Relaxed surfaces of BeAu2 (I4/mmm)

Miller indices refer to the conventional cell with roughly a = 2.9 Å, c = 10.2 Å. A slab's termination, or an adsorbate's site, needn't be the most stable one. Unless it was free, the lattice is the bulk crystal's, which may come from another functional.

A (001) slab (6 Au and 3 Be atoms), relaxed in r2SCAN:
9
Lattice="2.8987 0 0 0 2.8987 0 0 0 27.3633" pbc="T T F"
Au 0 0 7.053
Be 1.449 1.449 8.436
Au 0 0 9.99
Au 1.449 1.449 12.227
Be 0 0 13.682
Au 1.449 1.449 15.137
Au 0 0 17.374
Be 1.449 1.449 18.927
Au 0 0 20.31

A (107) slab (20 Au and 10 Be atoms), relaxed in r2SCAN:
30
Lattice="2.8987 0 0 -1.4494 11.3642 0 0 0 27.2598" pbc="T T F"
Au -0.002 1.686 7.198
Be 1.449 3.474 7.923
Au 0 5.316 8.315
Au 1.45 10.36 8.372
Be 1.449 0.907 9.017
Au 1.448 7.688 9.467
Au -0.001 2.823 9.907
Be 0.001 9.603 10.201
Au 0.004 0.24 11.032
Au 1.45 5.221 11.016
Be 0.001 7.183 11.516
Au 1.451 9.072 12.208
Au 1.447 2.603 12.412
Be 0.001 4.635 12.927
Au 1.453 6.622 13.584
Au 1.446 0.016 13.675
Be -0.001 2.003 14.332
Au 1.452 4.035 14.847
Au -0.002 8.931 15.051
Be 1.449 10.82 15.744
Au 1.448 1.418 16.244
Au -0.004 6.399 16.228
Be 1.448 8.399 17.059
Au 0.001 3.816 17.353
Au 0.001 10.314 17.793
Be 1.45 5.732 18.243
Au 0 1.323 18.945
Au 0 7.643 18.887
Be 1.45 3.164 19.336
Au 0.002 4.953 20.062

A (105) slab (18 Au and 9 Be atoms), relaxed in r2SCAN:
27
Lattice="2.8987 0 0 -1.4494 8.8729 0 0 0 28.2998" pbc="T T F"
Au 0 2.138 7.165
Be 1.449 4.017 7.623
Au 0 5.903 7.779
Au 1.451 8.411 8.554
Be 1.45 1.555 9.03
Au -0.002 3.671 9.674
Au 1.454 6.195 10.462
Be 0.003 8.183 10.632
Au 0.002 1.244 11.068
Au 1.449 3.872 12.191
Be 0.002 5.891 12.488
Au 1.452 7.897 12.813
Au 1.451 1.486 13.764
Be 0 3.541 14.15
Au 1.447 5.596 14.536
Au -0.003 8.058 15.486
Be -0.002 1.191 15.812
Au 1.45 3.21 16.108
Au -0.002 5.838 17.231
Be 1.446 7.771 17.668
Au 1.445 0.887 17.838
Au 0.002 3.411 18.626
Be 1.449 5.527 19.27
Au -0.002 7.544 19.746
Au 0 1.178 20.521
Be 1.45 3.064 20.676
Au 0 4.944 21.134
